Relaxed crystal structures

NaFe(SeO4)2 (C2/m), relaxed in PBE:
{"group": "C2/m", "cell": {"a": 8.469, "b": 5.523, "c": 7.39, "beta": 90.57}, "sites": [["Na", "2a", 0, 0, 0], ["Fe", "2c", 0, 0, 0.5], ["Se", "4i", 0.356, 0, 0.7208], ["O", "4i", 0.2299, 0, 0.5442], ["O", "4i", 0.2748, 0, 0.9193], ["O", "8j", 0.0269, 0.2532, 0.2987]]}

Na2MnFeH6 (Fm-3m), relaxed in PBE:
{"group": "Fm-3m", "cell": {"a": 7.052}, "sites": [["Fe", "4a", 0, 0, 0], ["Mn", "4b", 0.5, 0.5, 0.5], ["Na", "8c", 0.25, 0.25, 0.25], ["H", "24e", 0.2345, 0, 0]]}

NaMnFeF8 (Imm2), relaxed in PBE:
{"group": "Imm2", "cell": {"a": 6.365, "b": 6.829, "c": 6.758}, "sites": [["Fe", "2a", 0, 0, 0], ["Na", "2a", 0, 0, 0.5415], ["Mn", "2b", 0, 0.5, 0.7734], ["F", "4c", 0.2051, 0, 0.2594], ["F", "4c", 0.2145, 0, 0.8251], ["F", "4d", 0, 0.3111, 0.9771], ["F", "4d", 0, 0.3149, 0.5924]]}

NaMnFeH7 (Imm2), relaxed in PBE:
{"group": "Imm2", "cell": {"a": 4.57, "b": 5.041, "c": 7.152}, "sites": [["Na", "2a", 0, 0, 0], ["Mn", "2a", 0, 0, 0.4431], ["Fe", "2b", 0, 0.5, 0.7669], ["H", "2b", 0, 0.5, 0.9864], ["H", "4d", 0, 0.3253, 0.5872], ["H", "8e", 0.247, 0.2108, 0.2918]]}

NaMnFeH7 (R3m), relaxed in PBE:
{"group": "R3m", "cell": {"a": 4.628, "c": 16.094}, "sites": [["Fe", "3a", 0, 0, 0], ["Mn", "3a", 0, 0, 0.3361], ["Na", "3a", 0, 0, 0.8118], ["H", "3a", 0, 0, 0.0942], ["H", "9b", 0.818, 0.182, 0.027], ["H", "9b", 0.1455, 0.8545, 0.9344]]}

NaMnFeH7 (Imm2), relaxed in PBE:
{"group": "Imm2", "cell": {"a": 5.181, "b": 4.799, "c": 6.338}, "sites": [["Fe", "2a", 0, 0, 0], ["Mn", "2a", 0, 0, 0.5654], ["Na", "2b", 0, 0.5, 0.2779], ["H", "2a", 0, 0, 0.2579], ["H", "4d", 0, 0.2049, 0.814], ["H", "8e", 0.2299, 0.2223, 0.033]]}

Na2MnFeH6 (P-3m1), relaxed in PBE:
{"group": "P-3m1", "cell": {"a": 5.222, "c": 4.798}, "sites": [["Fe", "1a", 0, 0, 0], ["Mn", "1b", 0, 0, 0.5], ["Na", "2d", "1/3", "2/3", 0.8541], ["H", "6i", 0.1435, 0.8565, 0.202]]}

Na2MnFeH6 (R3m), relaxed in PBE:
{"group": "R3m", "cell": {"a": 5.047, "c": 13.451}, "sites": [["Na", "3a", 0, 0, 0], ["Na", "3a", 0, 0, 0.2314], ["Mn", "3a", 0, 0, 0.4508], ["Fe", "3a", 0, 0, 0.6332], ["H", "9b", 0.1424, 0.8576, 0.5589], ["H", "9b", 0.1749, 0.8251, 0.3698]]}

NaMnFeH7 (R3m), relaxed in PBE:
{"group": "R3m", "cell": {"a": 5.151, "c": 12.271}, "sites": [["Fe", "3a", 0, 0, 0], ["Mn", "3a", 0, 0, 0.2081], ["Na", "3a", 0, 0, 0.6476], ["H", "3a", 0, 0, 0.8769], ["H", "9b", 0.1707, 0.8293, 0.9669], ["H", "9b", 0.87, 0.13, 0.0852]]}

NaFeCr2O8 (C2/m), relaxed in PBE:
{"group": "C2/m", "cell": {"a": 8.684, "b": 5.547, "c": 7.062, "beta": 89.8}, "sites": [["Na", "2a", 0, 0, 0], ["Fe", "2c", 0, 0, 0.5], ["Cr", "4i", 0.3558, 0, 0.7251], ["O", "4i", 0.2213, 0, 0.5596], ["O", "4i", 0.2768, 0, 0.9308], ["O", "8j", 0.0355, 0.2495, 0.2981]]}

NaFe(CN)3 (R-3m), relaxed in PBE:
{"group": "R-3m", "cell": {"a": 7.146, "c": 16.738}, "sites": [["Na", "6c", 0, 0, 0.1867], ["Fe", "3a", 0, 0, 0], ["Fe", "3b", 0, 0, 0.5], ["C", "18h", 0.1257, 0.8743, 0.5637], ["N", "18h", 0.1266, 0.8734, 0.066]]}
